Relaxed structures: Ba5SbP2

In Ba5SbP2, one P atom in 8 was replaced by As or Te. All runs used one cell of 32 atoms, in which the atoms and the lattice relaxed.

Ba5SbP2 (Fmmm), relaxed in r2SCAN:
{"group": "Fmmm", "cell": {"a": 12.575, "b": 12.579, "c": 15.397}, "sites": [["Ba", "8e", 0.25, 0.25, 0], ["Ba", "16m", 0, 0.1533, 0.3684], ["Ba", "16n", 0.1533, 0, 0.1316], ["P", "8g", 0.1563, 0, 0.5], ["P", "8h", 0, 0.1563, 0], ["Sb", "8f", 0.25, 0.25, 0.25]]}

Ba5SbP2 (Fmmm), relaxed in PBEsol:
{"group": "Fmmm", "cell": {"a": 12.338, "b": 12.339, "c": 15.001}, "sites": [["Ba", "8e", 0.25, 0.25, 0], ["Ba", "16m", 0, 0.1538, 0.3674], ["Ba", "16n", 0.1532, 0, 0.1324], ["P", "8g", 0.1544, 0, 0.5], ["P", "8h", 0, 0.1544, 0], ["Sb", "8f", 0.25, 0.25, 0.25]]}

As substituting for P in Ba5SbP2 (Fmmm), 1 in 8, relaxed in r2SCAN:
{"group": "Cmm2", "cell": {"a": 12.605, "b": 15.414, "c": 12.601}, "sites": [["As", "2b", 0, 0.5, 0.9047], ["Ba", "4d", 0.2484, 0, 0.0004], ["Ba", "4d", 0.2498, 0.5, 0.4997], ["Ba", "4e", 0, 0.1313, 0.5962], ["Ba", "4e", 0, 0.132, 0.9033], ["Ba", "4e", 0, 0.3676, 0.0998], ["Ba", "4e", 0, 0.3684, 0.4042], ["Ba", "8f", 0.1534, 0.1315, 0.2502], ["Ba", "8f", 0.1552, 0.3673, 0.7487], ["P", "2a", 0, 0, 0.0934], ["P", "2a", 0, 0, 0.406], ["P", "2b", 0, 0.5, 0.5934], ["P", "4d", 0.156, 0, 0.7497], ["P", "4d", 0.1565, 0.5, 0.2506], ["Sb", "4c", 0.25, 0.25, 0.0003], ["Sb", "4c", 0.25, 0.25, 0.4994]]}

As substituting for P in Ba5SbP2 (Fmmm), 1 in 8, relaxed in PBEsol:
{"group": "Cmm2", "cell": {"a": 12.366, "b": 15.013, "c": 12.363}, "sites": [["As", "2b", 0, 0.5, 0.9027], ["Ba", "4d", 0.2482, 0, 0.0005], ["Ba", "4d", 0.2498, 0.5, 0.4999], ["Ba", "4e", 0, 0.1321, 0.5962], ["Ba", "4e", 0, 0.1328, 0.9032], ["Ba", "4e", 0, 0.3667, 0.0999], ["Ba", "4e", 0, 0.3677, 0.4041], ["Ba", "8f", 0.1539, 0.1325, 0.2502], ["Ba", "8f", 0.1559, 0.3661, 0.7485], ["P", "2a", 0, 0, 0.0954], ["P", "2a", 0, 0, 0.4041], ["P", "2b", 0, 0.5, 0.5958], ["P", "4d", 0.1541, 0, 0.7497], ["P", "4d", 0.1545, 0.5, 0.2506], ["Sb", "4c", 0.25, 0.25, 0.0003], ["Sb", "4c", 0.25, 0.25, 0.4991]]}

Te substituting for P in Ba5SbP2 (Fmmm), 1 in 8, relaxed in r2SCAN:
{"group": "Cmm2", "cell": {"a": 12.659, "b": 15.447, "c": 12.675}, "sites": [["Ba", "4d", 0.2405, 0, 0.0028], ["Ba", "4d", 0.2497, 0.5, 0.4985], ["Ba", "4e", 0, 0.1306, 0.5959], ["Ba", "4e", 0, 0.1339, 0.9023], ["Ba", "4e", 0, 0.3653, 0.1107], ["Ba", "4e", 0, 0.3684, 0.4064], ["Ba", "8f", 0.1529, 0.1317, 0.2513], ["Ba", "8f", 0.1615, 0.3627, 0.7424], ["P", "2a", 0, 0, 0.0925], ["P", "2a", 0, 0, 0.4056], ["P", "2b", 0, 0.5, 0.5954], ["P", "4d", 0.1561, 0.5, 0.2509], ["P", "4d", 0.1566, 0, 0.7496], ["Sb", "4c", 0.25, 0.25, 0.4988], ["Sb", "4c", 0.25, 0.25, 0.9999], ["Te", "2b", 0, 0.5, 0.9]]}

Te substituting for P in Ba5SbP2 (Fmmm), 1 in 8, relaxed in PBEsol:
{"group": "Cmm2", "cell": {"a": 12.409, "b": 15.032, "c": 12.419}, "sites": [["Ba", "4d", 0.2409, 0, 0.0028], ["Ba", "4d", 0.2497, 0.5, 0.4997], ["Ba", "4e", 0, 0.1314, 0.596], ["Ba", "4e", 0, 0.1341, 0.9018], ["Ba", "4e", 0, 0.3643, 0.1095], ["Ba", "4e", 0, 0.368, 0.4064], ["Ba", "8f", 0.1536, 0.1323, 0.2511], ["Ba", "8f", 0.1618, 0.3612, 0.743], ["P", "2a", 0, 0, 0.095], ["P", "2a", 0, 0, 0.4038], ["P", "2b", 0, 0.5, 0.5979], ["P", "4d", 0.1541, 0.5, 0.2511], ["P", "4d", 0.1548, 0, 0.7496], ["Sb", "4c", 0.25, 0.25, 0.0003], ["Sb", "4c", 0.25, 0.25, 0.4975], ["Te", "2b", 0, 0.5, 0.8976]]}
